Relaxed surfaces of ZnTe (P63mc)

Miller indices refer to the conventional cell with roughly a = 4.3 Å, c = 7.0 Å. A slab's termination, or an adsorbate's site, needn't be the most stable one. Unless it was free, the lattice is the bulk crystal's, which may come from another functional.

A (11-20) slab (14 Te and 14 Zn atoms), relaxed in r2SCAN+rVV10:
28
Lattice="7.0177 0 0 0 7.3817 0 0 0 27.0456" pbc="T T F"
Te 6.189 2.335 6.868
Te 2.68 5.047 6.868
Zn 3.792 2.861 7.593
Zn 0.283 4.521 7.593
Zn 6.986 1.285 9.125
Zn 3.478 6.097 9.125
Te 2.617 1.224 9.224
Te 6.126 6.158 9.224
Te 6.127 2.444 11.35
Te 2.618 4.937 11.35
Zn 3.494 2.458 11.382
Zn 7.003 4.924 11.382
Te 2.611 1.235 13.523
Zn 7.001 1.241 13.523
Zn 3.492 6.141 13.523
Te 6.12 6.147 13.523
Te 6.127 2.444 15.696
Zn 3.494 2.458 15.663
Te 2.618 4.937 15.696
Zn 7.003 4.924 15.663
Te 2.617 1.224 17.822
Te 6.126 6.158 17.822
Zn 6.986 1.285 17.92
Zn 3.478 6.097 17.92
Zn 3.792 2.861 19.453
Zn 0.283 4.521 19.453
Te 6.189 2.335 20.177
Te 2.68 5.047 20.177

A (21-30) slab (16 Te and 16 Zn atoms), relaxed in r2SCAN+rVV10:
32
Lattice="7.0177 0 0 0 11.2758 0 0 0 24.4901" pbc="T T F"
Te 2.68 8.946 6.881
Te 6.179 6.277 7.408
Zn 0.3 8.548 7.698
Zn 3.779 6.937 8.007
Te 2.705 1.701 8.232
Zn 3.366 10.531 8.865
Te 6.071 10.449 8.964
Zn 0.338 1.41 9.052
Zn 6.98 5.677 9.821
Te 2.607 5.601 9.891
Zn 3.459 3.1 10.285
Te 6.107 3.23 10.382
Te 2.585 9.674 11.258
Zn 6.963 9.661 11.347
Zn 3.469 7.235 11.758
Te 6.107 7.222 11.793
Te 2.599 2.443 12.698
Zn 6.978 2.43 12.732
Zn 3.454 0.004 13.144
Te 6.094 11.267 13.232
Te 2.598 6.435 14.108
Zn 6.968 6.565 14.205
Te 6.115 4.064 14.599
Zn 3.471 3.988 14.669
Zn 3.847 8.254 15.438
Te 2.562 10.492 15.526
Zn 6.875 10.41 15.626
Te 6.214 7.964 16.258
Zn 0.271 2.728 16.483
Zn 3.809 1.117 16.792
Te 2.67 3.388 17.083
Te 6.189 0.719 17.609

A (10-10) slab (12 Te and 12 Zn atoms), relaxed in r2SCAN+rVV10 with the first 8 atoms held:
24
Lattice="4.2619 0 0 0 7.0177 0 0 0 33.9447" pbc="T T F"
Zn 2.131 0.042 14.512
Te 2.131 2.66 14.512
Zn 0 3.55 15.742
Te 0 6.169 15.742
Zn 0 0.042 18.203
Te 0 2.66 18.203
Zn 2.131 3.55 19.433
Te 2.131 6.169 19.433
Te 2.131 2.789 6.819
Zn 2.131 0.43 7.677
Zn 0 3.418 8.205
Te 0 6.132 8.316
Te 0 2.655 10.749
Zn 0 0.028 10.809
Zn 2.131 3.518 12.018
Te 2.131 6.153 12.046
Zn 2.131 0.009 21.927
Te 2.131 2.644 21.899
Zn 0 3.537 23.135
Te 0 6.164 23.196
Te 0 2.623 25.628
Zn 0 6.927 25.739
Zn 2.131 3.939 26.268
Te 2.131 6.298 27.126
